Relaxed structures from a DFT study of these cases:
- bis(ethylcyclopentadienyl)ruthenium adsorbed on a full inhibitor layer of (dimethylamino)trimethylsilane (bound by SiMe3(NMe2) + H* → SiC3H9* + C2H7N; 2.5 per nm²) on α-cristobalite SiO2(101) with 4.9 single silanols per nm²
- the reaction O-H* + Ru(EtCp)2 → O-Ru(EtCp)* + EtCpH (Ru(EtCp)2 = bis(ethylcyclopentadienyl)ruthenium) at a full inhibitor layer of (dimethylamino)trimethylsilane (bound by SiMe3(NMe2) + H* → SiC3H9* + C2H7N; 2.5 per nm²) on α-cristobalite SiO2(101) with 4.9 single silanols per nm²
- the reaction O-[C3H9Si]* + Ru(EtCp)2 → O-Ru(EtCp)* + [C3H9Si]EtCp (Ru(EtCp)2 = bis(ethylcyclopentadienyl)ruthenium) at a full inhibitor layer of (dimethylamino)trimethylsilane (bound by SiMe3(NMe2) + H* → SiC3H9* + C2H7N; 2.5 per nm²) on α-cristobalite SiO2(101) with 4.9 single silanols per nm²
- bis(ethylcyclopentadienyl)ruthenium adsorbed on a full inhibitor layer of (dimethylamino)trimethylsilane (bound by SiMe3(NMe2) + H* → SiC3H9* + C2H7N; 2.5 per nm²), less one molecule per cell, on α-cristobalite SiO2(101) with 4.9 single silanols per nm²
- the reaction O-H* + Ru(EtCp)2 → O-Ru(EtCp)* + EtCpH (Ru(EtCp)2 = bis(ethylcyclopentadienyl)ruthenium) at a full inhibitor layer of (dimethylamino)trimethylsilane (bound by SiMe3(NMe2) + H* → SiC3H9* + C2H7N; 2.5 per nm²), less one molecule per cell, on α-cristobalite SiO2(101) with 4.9 single silanols per nm²
- the reaction O-[C3H9Si]* + Ru(EtCp)2 → O-Ru(EtCp)* + [C3H9Si]EtCp (Ru(EtCp)2 = bis(ethylcyclopentadienyl)ruthenium) at a full inhibitor layer of (dimethylamino)trimethylsilane (bound by SiMe3(NMe2) + H* → SiC3H9* + C2H7N; 2.5 per nm²), less one molecule per cell, on α-cristobalite SiO2(101) with 4.9 single silanols per nm²

They can include metastable forms and reference structures, such as a clean host or a free molecule. Learned potentials proposed many of the starting structures, and made any amorphous part.

A slab (C26H66O64RuSi36), relaxed in r2SCAN+rVV10 with the first 40 atoms held:
193
Lattice="12.8567 0 0 -2.0524 12.6918 0 0 0 30" pbc="T T F"
H 7.08 2.814 6
H 3.353 5.987 6
H -0.375 9.16 6
H 8.755 12.333 6
H 1.73 0.184 6.474
H 10.859 3.357 6.474
H 7.132 6.53 6.474
H 3.405 9.703 6.474
O 5.86 1.102 7.332
O 2.133 4.275 7.332
O 11.262 7.448 7.332
O 7.535 10.621 7.332
Si 6.589 2.542 7.355
Si 2.862 5.715 7.355
Si -0.866 8.888 7.355
Si 8.264 12.061 7.355
Si 2.254 0.295 7.843
O 9.267 0.518 7.774
Si 11.383 3.467 7.843
O 5.539 3.691 7.774
Si 7.656 6.64 7.843
O 1.812 6.864 7.774
Si 3.929 9.813 7.843
O 10.941 10.037 7.774
O 0 2.816 7.898
O 9.129 5.989 7.898
O 5.402 9.162 7.898
O 1.675 12.335 7.898
Si 5.232 0.017 8.345
O 2.383 1.84 8.29
Si 1.505 3.19 8.345
O 11.512 5.013 8.29
Si 10.634 6.363 8.345
O 7.785 8.186 8.29
Si 6.907 9.536 8.345
O 4.058 11.358 8.29
O 7.806 2.577 8.414
O 4.078 5.75 8.414
O 0.351 8.923 8.414
O 9.481 12.096 8.414
Si 9.102 1.719 8.841
Si 1.646 8.065 8.847
Si 10.776 11.24 8.843
O 10.408 2.671 8.865
Si 5.382 4.895 8.851
O 6.682 5.851 8.862
O 2.953 9.016 8.867
O -0.772 12.188 8.865
O 5.265 0.617 9.845
O 10.627 6.999 9.831
O 6.974 10.159 9.832
O 1.578 3.78 9.852
O 8.87 1.113 10.313
O 1.41 7.483 10.334
O 10.531 10.673 10.33
O 5.223 4.334 10.356
O 0.139 2.084 11.233
O 5.541 8.468 11.214
Si 4.656 0.349 11.313
Si 0.944 3.484 11.306
O 9.267 5.295 11.29
Si 10.025 6.723 11.302
Si 6.333 9.878 11.281
O 1.8 11.635 11.304
O 5.303 11.072 11.624
O 3.649 1.554 11.686
O -0.082 4.682 11.652
O 9.015 7.902 11.735
Si 9.432 1.289 11.815
Si 1.96 7.639 11.845
Si 11.092 10.834 11.834
O 10.894 0.612 11.933
Si 5.721 4.535 11.885
O -0.307 10.154 11.923
O 3.438 7.004 11.951
O 7.182 3.89 12.123
O 9.579 2.847 12.202
Si 12.405 1.042 12.32
O 5.822 6.091 12.311
Si 4.948 7.45 12.323
O 2.063 9.187 12.294
Si 1.201 10.549 12.348
O -1.61 12.383 12.285
O 5.825 0.342 12.431
Si 8.74 4.218 12.386
O 11.244 6.72 12.366
O 7.468 9.868 12.432
O 2.064 3.441 12.481
Si -0.316 5.845 12.744
O 8.41 0.539 12.81
Si 3.458 2.683 12.831
O 4.654 3.77 12.822
O 0.974 6.814 12.829
Si 8.814 9.067 12.846
O 10.071 10.091 12.835
Si 5.117 12.196 12.774
O 5.011 8.206 13.747
O 12.469 1.742 13.769
O 8.946 4.787 13.893
O 1.281 11.099 13.872
H 1.089 12.025 14.047
H 9.86 4.939 14.165
O -0.68 5.194 14.196
H 5.112 10.55 14.248
O 4.976 11.503 14.231
O 3.42 1.987 14.286
O 8.668 8.479 14.331
H 6.531 2.023 14.463
H -0.214 4.392 14.453
H 10.109 0.019 14.874
H 2.153 7.451 14.909
H 11.557 7.524 14.88
H -1.159 9.281 14.937
H 4.495 5.42 15.068
H 2.492 9.17 15.125
H 9.756 1.7 15.247
H 6.141 3.594 15.157
H -1.686 11.757 15.182
C 6.093 2.52 15.332
Si 4.565 7.879 15.323
Si 12.183 1.324 15.354
H 6.132 5.987 15.393
C 10.393 0.853 15.521
C 2.744 8.168 15.483
C 11.317 8.408 15.472
H 1.535 0.336 15.56
H 2.976 12.202 15.564
Si 4.368 1.908 15.668
C 5.081 6.124 15.665
Si 9.488 8.505 15.778
C -1.523 12.66 15.777
H 6.515 9.217 16.006
H 8.927 10.909 15.974
H 6.727 2.291 16.195
H 0.656 3.272 16.155
C 4.468 0.145 16.253
H 11.775 3.604 16.273
H 9.169 6.093 16.32
H 0.422 6.314 16.321
C -0.318 2.831 16.386
H -0.998 8.324 16.419
C 5.504 9.079 16.392
H 5.025 10.059 16.443
H 1.442 12.379 16.44
H 10.148 0.574 16.549
H 2.421 8.098 16.525
H 3.197 3.906 16.566
H 4.97 5.847 16.717
C 9.061 10.087 16.678
C 8.9 7.048 16.776
H -1.559 12.381 16.832
H 7.813 7.066 16.89
C 3.509 2.938 16.963
H 5.007 0.145 17.206
H 0.758 9.885 17.155
H 2.617 2.435 17.344
H 8.144 9.999 17.263
H -0.292 2.574 17.449
C 0.559 6.076 17.364
H 5.585 8.699 17.414
H 9.865 10.377 17.358
H 2.781 6.034 17.595
H 4.17 3.126 17.813
H 9.336 7.09 17.778
C 1.806 5.924 18.042
H 11.314 5.882 18.107
C 0.722 9.625 18.203
C -0.483 5.85 18.314
H -1.471 9.489 18.618
H 2.886 9.511 18.767
Ru 0.697 7.569 18.951
C -0.457 9.418 18.981
C 1.849 9.423 19.057
H 4.379 5.659 19.32
C 1.549 5.607 19.414
C 0.126 5.561 19.574
C 3.907 5.988 20.248
H 3.77 7.069 20.189
C -0.073 9.083 20.32
H 9.965 8.914 20.431
C 1.36 9.091 20.358
H 2.725 4.206 20.483
H -0.391 5.34 20.497
C 2.568 5.292 20.463
H 10.665 7.301 20.565
H 4.597 5.767 21.063
C 10.522 8.247 21.091
H 1.962 8.884 21.231
H 2.161 5.56 21.442
C -0.989 8.848 21.48
H 9.906 8.067 21.973
H -1.155 9.802 21.996
H -0.483 8.197 22.199

A slab (C26H66O64RuSi36), relaxed in r2SCAN+rVV10 with the first 40 atoms held:
193
Lattice="12.8567 0 0 -2.0524 12.6918 0 0 0 30" pbc="T T F"
H 7.08 2.814 6
H 3.353 5.987 6
H -0.375 9.16 6
H 8.755 12.333 6
H 1.73 0.184 6.474
H 10.859 3.357 6.474
H 7.132 6.53 6.474
H 3.405 9.703 6.474
O 5.86 1.102 7.332
O 2.133 4.275 7.332
O 11.262 7.448 7.332
O 7.535 10.621 7.332
Si 6.589 2.542 7.355
Si 2.862 5.715 7.355
Si -0.866 8.888 7.355
Si 8.264 12.061 7.355
Si 2.254 0.295 7.843
O 9.267 0.518 7.774
Si 11.383 3.467 7.843
O 5.539 3.691 7.774
Si 7.656 6.64 7.843
O 1.812 6.864 7.774
Si 3.929 9.813 7.843
O 10.941 10.037 7.774
O 0 2.816 7.898
O 9.129 5.989 7.898
O 5.402 9.162 7.898
O 1.675 12.335 7.898
Si 5.232 0.017 8.345
O 2.383 1.84 8.29
Si 1.505 3.19 8.345
O 11.512 5.013 8.29
Si 10.634 6.363 8.345
O 7.785 8.186 8.29
Si 6.907 9.536 8.345
O 4.058 11.358 8.29
O 7.806 2.577 8.414
O 4.078 5.75 8.414
O 0.351 8.923 8.414
O 9.481 12.096 8.414
Si 9.102 1.72 8.848
Si 5.376 4.896 8.843
Si 1.647 8.065 8.84
Si 10.779 11.24 8.844
O 10.408 2.671 8.865
O 6.683 5.845 8.864
O 2.953 9.017 8.865
O -0.772 12.191 8.864
O 5.245 0.631 9.844
O 1.577 3.799 9.843
O 10.667 6.962 9.844
O 6.98 10.118 9.855
O 8.875 1.146 10.337
O 5.151 4.339 10.336
O 1.41 7.463 10.313
O 10.564 10.663 10.331
O 0.143 2.102 11.208
Si 4.648 0.345 11.316
Si 0.945 3.504 11.297
O 9.267 5.288 11.323
Si 10.066 6.694 11.314
O 5.551 8.428 11.267
Si 6.359 9.826 11.314
O 1.827 11.615 11.288
O 3.643 1.528 11.747
O -0.077 4.699 11.659
O 9.056 7.897 11.683
O 5.334 11.024 11.658
Si 9.428 1.296 11.849
Si 5.704 4.497 11.843
Si 1.981 7.626 11.812
Si -1.742 10.848 11.838
O 7.162 3.819 11.949
O 3.444 6.95 11.91
O 10.901 0.646 11.95
O -0.288 10.161 11.97
O 2.125 9.181 12.222
Si 12.422 1.067 12.308
O 9.535 2.841 12.309
O 5.845 6.04 12.319
Si 4.941 7.385 12.34
Si 1.237 10.529 12.339
O -1.609 12.4 12.261
O 5.841 0.32 12.412
Si 8.674 4.206 12.376
O 11.246 6.693 12.418
O 2.071 3.461 12.461
O 7.483 9.788 12.483
O 8.426 0.49 12.826
O 4.668 3.749 12.819
Si -0.282 5.845 12.783
O 0.97 6.868 12.809
Si 8.874 9.025 12.83
O 10.075 10.107 12.821
Si 5.119 12.169 12.775
Si 3.444 2.694 12.857
O 12.519 1.786 13.746
O 4.947 8.078 13.8
O 8.762 4.748 13.902
O 1.245 11.1 13.854
H 8.618 5.681 14.089
H 2.069 11.41 14.24
O 4.88 11.494 14.236
H 6.475 1.973 14.315
O -0.474 5.202 14.255
O 8.852 8.326 14.281
H 5.093 10.558 14.31
O 3.375 2.111 14.354
H -0.205 4.284 14.358
H -0.888 8.199 14.56
H 3.112 5.694 14.726
H 9.958 0.329 15.044
H 9.846 2.088 15.005
H 2.173 7.151 15.039
H -1.175 9.872 15.025
H 6.256 3.504 15.15
H 10.563 11.694 15.121
C 6.133 2.424 15.249
Si 12.179 1.403 15.331
C -1.316 8.838 15.336
H 6.194 5.689 15.355
C 3.039 6.575 15.372
Si 4.6 7.583 15.358
H -0.797 12.566 15.422
C 10.339 1.246 15.502
H 3.057 12.257 15.639
Si 4.389 1.932 15.666
Si 9.776 8.358 15.681
C -1.85 12.503 15.706
H 10.345 5.955 15.752
H 6.964 7.201 15.831
C 6.06 6.599 15.945
H 0.979 3.109 16.008
H 3.557 9.733 16.043
H 6.797 2.085 16.051
H 1.343 12.373 16.124
C 4.377 0.148 16.205
H -0.727 8.681 16.245
H 8.769 10.528 16.338
C -0.011 2.807 16.36
H 12.196 3.685 16.351
H 2.828 6.228 16.387
C 9.796 6.645 16.399
C 4.391 9.118 16.389
H 5.289 9.742 16.41
H 10.02 1.261 16.548
H 8.645 3.473 16.483
H 8.808 6.225 16.589
H 3.715 4.043 16.796
C 8.925 9.563 16.826
H -1.913 12.223 16.761
H 5.976 6.313 16.996
C 3.753 2.984 17.065
H 7.947 9.185 17.136
H 5.299 12.632 17.094
H 4.689 0.081 17.25
H 0.097 2.491 17.402
H 2.757 2.681 17.393
H 10.321 6.667 17.36
H 4.176 8.838 17.424
C 8.61 3.597 17.554
H 9.514 9.736 17.73
H 4.428 2.877 17.919
H 6.453 4.036 17.926
C 7.62 0.084 18.131
H 7.76 12.347 18.132
H 10.738 3.301 18.174
C 7.449 3.909 18.323
C 9.717 3.513 18.449
C 6.875 12.627 18.683
Ru 8.25 1.994 19.003
H 5.675 0.616 19.118
C 6.736 0.438 19.198
C 7.827 4.02 19.701
H 9.58 12.506 19.668
C 9.238 3.774 19.768
H 5.031 4.444 19.832
C 8.868 0.201 20.089
H 11.328 1.497 20.1
C 7.504 0.506 20.4
C 11.353 0.478 20.489
H 5.433 2.893 20.569
H 9.831 3.791 20.671
C 5.499 3.975 20.7
C 6.951 4.407 20.85
H 6.993 5.498 20.97
C 9.995 0.098 21.068
H 12.134 0.412 21.247
H 7.125 0.745 21.384
H 7.986 11.762 21.449
H 4.915 4.254 21.579
H 7.373 3.985 21.767
H 9.767 0.733 21.929

A slab (C26H66O64RuSi36), relaxed in r2SCAN+rVV10 with the first 40 atoms held:
193
Lattice="12.8567 0 0 -2.0524 12.6918 0 0 0 30" pbc="T T F"
H 7.08 2.814 6
H 3.353 5.987 6
H -0.375 9.16 6
H 8.755 12.333 6
H 1.73 0.184 6.474
H 10.859 3.357 6.474
H 7.132 6.53 6.474
H 3.405 9.703 6.474
O 5.86 1.102 7.332
O 2.133 4.275 7.332
O 11.262 7.448 7.332
O 7.535 10.621 7.332
Si 6.589 2.542 7.355
Si 2.862 5.715 7.355
Si -0.866 8.888 7.355
Si 8.264 12.061 7.355
Si 2.254 0.295 7.843
O 9.267 0.518 7.774
Si 11.383 3.467 7.843
O 5.539 3.691 7.774
Si 7.656 6.64 7.843
O 1.812 6.864 7.774
Si 3.929 9.813 7.843
O 10.941 10.037 7.774
O 0 2.816 7.898
O 9.129 5.989 7.898
O 5.402 9.162 7.898
O 1.675 12.335 7.898
Si 5.232 0.017 8.345
O 2.383 1.84 8.29
Si 1.505 3.19 8.345
O 11.512 5.013 8.29
Si 10.634 6.363 8.345
O 7.785 8.186 8.29
Si 6.907 9.536 8.345
O 4.058 11.358 8.29
O 7.806 2.577 8.414
O 4.078 5.75 8.414
O 0.351 8.923 8.414
O 9.481 12.096 8.414
Si 9.102 1.718 8.841
Si 1.647 8.066 8.846
Si 10.775 11.24 8.845
O 10.408 2.671 8.865
Si 5.382 4.896 8.851
O 6.681 5.852 8.862
O 2.953 9.016 8.866
O -0.772 12.188 8.865
O 5.263 0.614 9.847
O 10.628 6.999 9.832
O 6.972 10.163 9.828
O 1.583 3.779 9.851
O 8.87 1.115 10.315
O 1.41 7.479 10.33
O 10.531 10.678 10.335
O 5.224 4.336 10.356
O 0.143 2.084 11.238
O 5.536 8.483 11.224
Si 4.658 0.357 11.32
Si 0.946 3.485 11.304
O 9.259 5.301 11.286
Si 10.025 6.726 11.304
Si 6.332 9.89 11.279
O 1.798 11.646 11.326
O -0.084 4.682 11.636
O 5.305 11.088 11.617
O 3.656 1.568 11.685
O 9.02 7.908 11.739
Si 9.432 1.295 11.817
Si 1.959 7.637 11.84
Si 11.091 10.837 11.84
O 10.894 0.62 11.934
Si 5.721 4.545 11.883
O 3.438 7.005 11.949
O -0.307 10.161 11.926
O 7.179 3.896 12.125
O 9.579 2.854 12.201
Si 12.404 1.047 12.326
O 5.826 6.102 12.304
Si 4.945 7.457 12.326
O 2.064 9.186 12.283
O -1.615 12.385 12.297
O 5.83 0.352 12.435
Si 8.737 4.224 12.383
O 11.239 6.71 12.374
O 7.474 9.887 12.42
Si 1.202 10.547 12.357
O 2.063 3.448 12.481
Si -0.316 5.836 12.74
O 8.412 0.549 12.818
Si 3.46 2.695 12.832
O 4.652 3.787 12.822
O 0.967 6.813 12.819
Si 8.81 9.076 12.846
O 10.076 10.089 12.844
Si 5.121 12.203 12.776
O 12.463 1.751 13.777
O 5 8.203 13.757
O 8.949 4.796 13.889
O 1.287 11.066 13.891
H 1.07 11.981 14.094
H 9.865 4.937 14.161
O -0.65 5.151 14.184
H 5.075 10.536 14.226
O 4.986 11.495 14.227
O 3.428 2.001 14.286
O 8.629 8.494 14.327
H -0.263 4.285 14.352
H 6.538 2.034 14.486
H 2.138 7.262 14.882
H -1.22 8.988 14.901
H 8.26 12.436 14.869
H 4.524 5.378 15.02
H 2.387 9.005 15.028
H 6.147 3.621 15.142
H 11.442 7.24 15.07
H -1.451 11.827 15.148
H 9.752 1.379 15.209
C 6.095 2.551 15.34
Si 4.518 7.828 15.314
Si 12.21 1.281 15.357
H 6.141 5.979 15.38
C 2.684 8.032 15.43
H 1.643 0.505 15.544
C 10.481 0.618 15.504
C 11.223 8.2 15.537
C 5.084 6.086 15.637
H 2.986 12.236 15.562
Si 4.37 1.937 15.673
C 0.679 0.038 15.76
Si 9.399 8.416 15.796
H 6.721 2.34 16.212
H 0.515 3.304 16.237
H 8.753 6.045 16.161
H 6.421 9.132 16.175
C 4.49 0.177 16.263
H 11.615 3.526 16.265
C -0.439 2.799 16.414
C 5.368 9.036 16.443
H 4.918 10.031 16.411
H 9.709 10.807 16.37
H 10.257 0.325 16.533
H 3.177 3.934 16.549
H 0.345 6.217 16.517
H 2.353 7.994 16.47
H -1.102 8.222 16.493
H 1.474 12.403 16.478
H 4.962 5.789 16.682
C 8.675 6.976 16.727
C 9.082 9.995 16.74
H 8.045 10.325 16.68
H 0.781 9.871 16.835
H -1.372 12.431 16.811
C 3.485 2.967 16.952
H 7.621 7.137 16.96
H 5.054 0.182 17.202
H 2.588 2.458 17.314
H 12.405 2.527 17.473
H 5.317 8.682 17.477
C 0.528 6.125 17.577
H 2.759 6.07 17.706
H 9.202 6.849 17.677
H 4.126 3.158 17.817
H 9.315 9.85 17.799
C 0.793 9.756 17.909
C 1.806 6.046 18.21
H 11.321 6.09 18.443
H -1.378 9.745 18.435
H 2.98 9.657 18.383
C -0.468 6.06 18.599
C 1.957 9.637 18.73
C -0.351 9.688 18.762
Ru 0.768 7.823 18.929
H 4.429 5.972 19.382
C 1.614 5.936 19.625
C 0.2 5.944 19.859
H 3.872 7.48 20.109
C 0.092 9.522 20.115
C 1.525 9.495 20.086
C 4.01 6.412 20.289
H 10.133 9.475 20.4
C 2.683 5.759 20.658
H 10.797 7.865 20.679
H 2.842 4.684 20.815
H -0.273 5.874 20.828
H 2.164 9.384 20.951
H 4.744 6.284 21.086
C 10.71 8.868 21.1
C -0.765 9.464 21.341
H 2.322 6.156 21.611
H -0.874 10.48 21.743
H 10.142 8.809 22.029
H -0.239 8.889 22.108

A slab (C12H48O64Si36), relaxed in r2SCAN+rVV10 with the first 40 atoms held:
160
Lattice="12.8567 0 0 -2.0524 12.6918 0 0 0 25" pbc="T T F"
H 7.08 2.814 6
H 3.353 5.987 6
H -0.375 9.16 6
H 8.755 12.333 6
H 1.73 0.184 6.474
H 10.859 3.357 6.474
H 7.132 6.53 6.474
H 3.405 9.703 6.474
O 5.86 1.102 7.332
O 2.133 4.275 7.332
O 11.262 7.448 7.332
O 7.535 10.621 7.332
Si 6.589 2.542 7.355
Si 2.862 5.715 7.355
Si -0.866 8.888 7.355
Si 8.264 12.061 7.355
Si 2.254 0.295 7.843
O 9.267 0.518 7.774
Si 11.383 3.467 7.843
O 5.539 3.691 7.774
Si 7.656 6.64 7.843
O 1.812 6.864 7.774
Si 3.929 9.813 7.843
O 10.941 10.037 7.774
O 0 2.816 7.898
O 9.129 5.989 7.898
O 5.402 9.162 7.898
O 1.675 12.335 7.898
Si 5.232 0.017 8.345
O 2.383 1.84 8.29
Si 1.505 3.19 8.345
O 11.512 5.013 8.29
Si 10.634 6.363 8.345
O 7.785 8.186 8.29
Si 6.907 9.536 8.345
O 4.058 11.358 8.29
O 7.806 2.577 8.414
O 4.078 5.75 8.414
O 0.351 8.923 8.414
O 9.481 12.096 8.414
Si 9.102 1.719 8.84
Si 5.382 4.896 8.849
Si 1.645 8.065 8.847
Si 10.777 11.241 8.843
O 10.408 2.671 8.865
O 6.682 5.852 8.862
O 2.953 9.015 8.867
O -0.772 12.19 8.866
O 5.261 0.617 9.845
O 1.587 3.784 9.849
O 10.633 6.999 9.831
O 6.971 10.15 9.837
O 8.866 1.113 10.313
O 1.394 7.487 10.333
O 10.544 10.677 10.334
O 5.225 4.332 10.353
O 0.135 2.097 11.226
O 5.525 8.48 11.237
Si 4.659 0.352 11.317
Si 0.945 3.494 11.299
O 9.264 5.308 11.29
Si 10.031 6.732 11.303
Si 6.333 9.88 11.292
O 1.809 11.634 11.321
O -0.079 4.695 11.633
O 5.312 11.083 11.633
O 3.649 1.556 11.688
O 9.029 7.918 11.73
Si 9.431 1.296 11.812
Si 1.953 7.631 11.841
Si 11.098 10.85 11.839
O 10.894 0.619 11.927
Si 5.722 4.54 11.88
O 3.427 6.986 11.921
O -0.302 10.171 11.952
O 7.183 3.897 12.123
O 9.583 2.856 12.191
Si 12.401 1.057 12.313
O 5.82 6.096 12.303
Si 4.926 7.444 12.324
O 2.068 9.176 12.296
O -1.609 12.401 12.285
O 5.835 0.354 12.426
Si 8.741 4.225 12.382
O 11.244 6.724 12.373
O 7.469 9.862 12.443
Si 1.216 10.545 12.367
O 2.062 3.446 12.476
Si -0.318 5.842 12.744
O 8.415 0.554 12.818
Si 3.458 2.691 12.826
O 4.654 3.778 12.817
O 0.97 6.813 12.835
Si 8.825 9.075 12.85
O 10.07 10.114 12.838
Si 5.123 12.208 12.78
O 12.455 1.767 13.762
O 4.942 8.172 13.763
O 8.954 4.787 13.891
O 1.328 11.074 13.895
H 1.1 11.986 14.097
H 9.871 4.938 14.156
O -0.675 5.148 14.177
O 4.993 11.525 14.242
O 3.427 2.006 14.286
O 8.701 8.474 14.331
H 4.973 10.562 14.253
H 6.54 1.962 14.45
H -0.273 4.29 14.351
H -1.139 9.029 14.705
H 8.143 12.568 14.853
H 4.876 5.328 15.019
H 6.235 3.565 15.109
H 2.318 6.916 15.057
H 11.657 7.315 15.139
H -1.553 11.809 15.119
H 9.737 1.535 15.216
Si 12.183 1.305 15.339
C 6.13 2.5 15.307
H 6.454 6.063 15.298
Si 4.643 7.745 15.35
H 2.342 8.656 15.351
H 1.584 0.444 15.546
C 10.423 0.73 15.496
C 11.373 8.318 15.459
C 5.408 6.074 15.616
C 2.807 7.706 15.632
H 2.961 12.257 15.616
C 0.6 0.01 15.741
Si 4.385 1.961 15.661
Si 9.541 8.448 15.769
H 6.435 9.3 15.99
H 9.312 10.893 16.06
H 6.753 2.257 16.173
H 0.57 3.279 16.204
H 8.983 6.061 16.162
C 4.456 0.214 16.295
H 11.677 3.558 16.284
C -0.396 2.807 16.405
H -0.937 8.528 16.383
C 5.447 9.061 16.389
H 4.864 9.984 16.423
H 10.192 0.439 16.524
H 3.295 4.034 16.499
H 1.428 12.455 16.487
H 5.362 5.756 16.66
C 8.928 6.985 16.74
H 2.588 7.53 16.689
C 9.183 10.021 16.703
H -1.485 12.39 16.787
C 3.548 3.057 16.918
H 7.888 7.123 17.044
H 8.168 10.05 17.103
H 4.999 0.226 17.246
H 2.624 2.597 17.278
H 5.574 8.717 17.419
H -0.393 2.515 17.459
H 9.876 10.126 17.542
H 9.524 6.857 17.647
H 4.193 3.225 17.784

A slab (C12H48O64Si36), relaxed in r2SCAN+rVV10 with the first 40 atoms held:
160
Lattice="12.8567 0 0 -2.0524 12.6918 0 0 0 25" pbc="T T F"
H 7.08 2.814 6
H 3.353 5.987 6
H -0.375 9.16 6
H 8.755 12.333 6
H 1.73 0.184 6.474
H 10.859 3.357 6.474
H 7.132 6.53 6.474
H 3.405 9.703 6.474
O 5.86 1.102 7.332
O 2.133 4.275 7.332
O 11.262 7.448 7.332
O 7.535 10.621 7.332
Si 6.589 2.542 7.355
Si 2.862 5.715 7.355
Si -0.866 8.888 7.355
Si 8.264 12.061 7.355
Si 2.254 0.295 7.843
O 9.267 0.518 7.774
Si 11.383 3.467 7.843
O 5.539 3.691 7.774
Si 7.656 6.64 7.843
O 1.812 6.864 7.774
Si 3.929 9.813 7.843
O 10.941 10.037 7.774
O 0 2.816 7.898
O 9.129 5.989 7.898
O 5.402 9.162 7.898
O 1.675 12.335 7.898
Si 5.232 0.017 8.345
O 2.383 1.84 8.29
Si 1.505 3.19 8.345
O 11.512 5.013 8.29
Si 10.634 6.363 8.345
O 7.785 8.186 8.29
Si 6.907 9.536 8.345
O 4.058 11.358 8.29
O 7.806 2.577 8.414
O 4.078 5.75 8.414
O 0.351 8.923 8.414
O 9.481 12.096 8.414
Si 9.102 1.72 8.843
Si 5.375 4.894 8.846
Si 1.648 8.068 8.846
Si 10.779 11.242 8.845
O 10.409 2.67 8.866
O 6.683 5.842 8.866
O 2.956 9.016 8.865
O -0.771 12.191 8.865
O 5.27 0.631 9.838
O 1.573 3.785 9.847
O 10.679 6.964 9.843
O 6.978 10.121 9.853
O 8.861 1.137 10.325
O 5.14 4.334 10.341
O 1.41 7.509 10.338
O 10.558 10.687 10.34
O 0.157 2.08 11.249
O 5.558 8.414 11.247
Si 4.672 0.327 11.303
Si 0.952 3.487 11.305
O 9.268 5.267 11.276
Si 10.069 6.673 11.306
Si 6.357 9.819 11.312
O 1.827 11.608 11.264
O 3.647 1.507 11.706
O -0.075 4.679 11.662
O 9.053 7.865 11.685
O 5.328 11.011 11.664
Si 9.423 1.286 11.831
Si 5.696 4.482 11.849
Si 1.962 7.652 11.849
O 10.892 0.623 11.916
O 7.161 3.819 11.944
O 3.428 6.983 11.935
Si -1.751 10.845 11.851
O -0.287 10.182 11.964
Si 12.393 1.055 12.334
O 9.548 2.834 12.279
Si 8.683 4.194 12.343
O 5.813 6.026 12.328
Si 4.939 7.393 12.337
O 2.088 9.193 12.327
O -1.629 12.389 12.329
O 5.849 0.304 12.406
O 11.236 6.649 12.423
Si 1.234 10.564 12.357
O 2.095 3.451 12.453
O 7.491 9.772 12.469
O 8.427 0.497 12.82
Si 3.453 2.653 12.833
O 4.689 3.7 12.84
Si -0.279 5.819 12.791
O 0.953 6.861 12.825
Si 8.868 8.998 12.827
O 10.081 10.068 12.82
Si 5.132 12.16 12.786
O 12.407 1.78 13.776
O 4.98 8.109 13.783
O 8.802 4.744 13.863
O 1.36 11.181 13.855
H 1.156 12.115 13.978
H 8.565 5.655 14.059
O 3.355 1.967 14.288
H -0.462 4.187 14.27
O -0.407 5.148 14.259
O 8.832 8.299 14.279
H 4.833 10.556 14.289
O 5.013 11.501 14.259
H -0.908 8.265 14.551
H 6.366 2.534 14.655
H 2.788 6.109 14.807
H 9.661 0.687 15.033
H 10.113 11.646 15.028
H -1.285 9.894 15.105
H 6.305 0.855 15.219
H 5.999 5.524 15.155
H 2.24 7.735 15.194
H 9.785 2.431 15.283
Si 12.027 1.387 15.354
Si 4.69 7.636 15.358
C -1.363 8.839 15.361
H -1.159 12.306 15.422
C 6.019 1.88 15.458
C 2.962 6.961 15.468
C 10.188 1.462 15.593
H 10.436 5.883 15.63
H 6.987 6.906 15.632
Si 4.187 2.024 15.741
Si 9.752 8.264 15.679
C 10.633 12.368 15.661
C 6.024 6.413 15.79
H 4.083 4.474 15.933
H 1.05 2.804 16.046
C 9.851 6.514 16.303
H -0.763 8.666 16.26
H 5.785 9.675 16.275
H 4.024 9.857 16.262
H 1.697 12.325 16.268
H 6.556 2.164 16.368
C 0.033 2.649 16.412
H -0.473 3.617 16.419
C 4.84 9.149 16.43
H 8.882 6.04 16.47
H 2.732 6.639 16.487
H 8.573 10.296 16.494
C 3.814 3.641 16.582
H 9.944 1.327 16.651
H 10.502 12.055 16.7
C 3.561 0.594 16.753
H 5.975 6.086 16.831
H 2.489 0.676 16.947
H 2.764 3.755 16.855
C 8.854 9.329 16.918
H 10.374 6.532 17.265
H 7.938 8.835 17.255
H 0.096 2.307 17.448
H 4.41 3.733 17.495
H 4.797 8.854 17.482
H 4.07 0.574 17.721
H 9.471 9.517 17.8
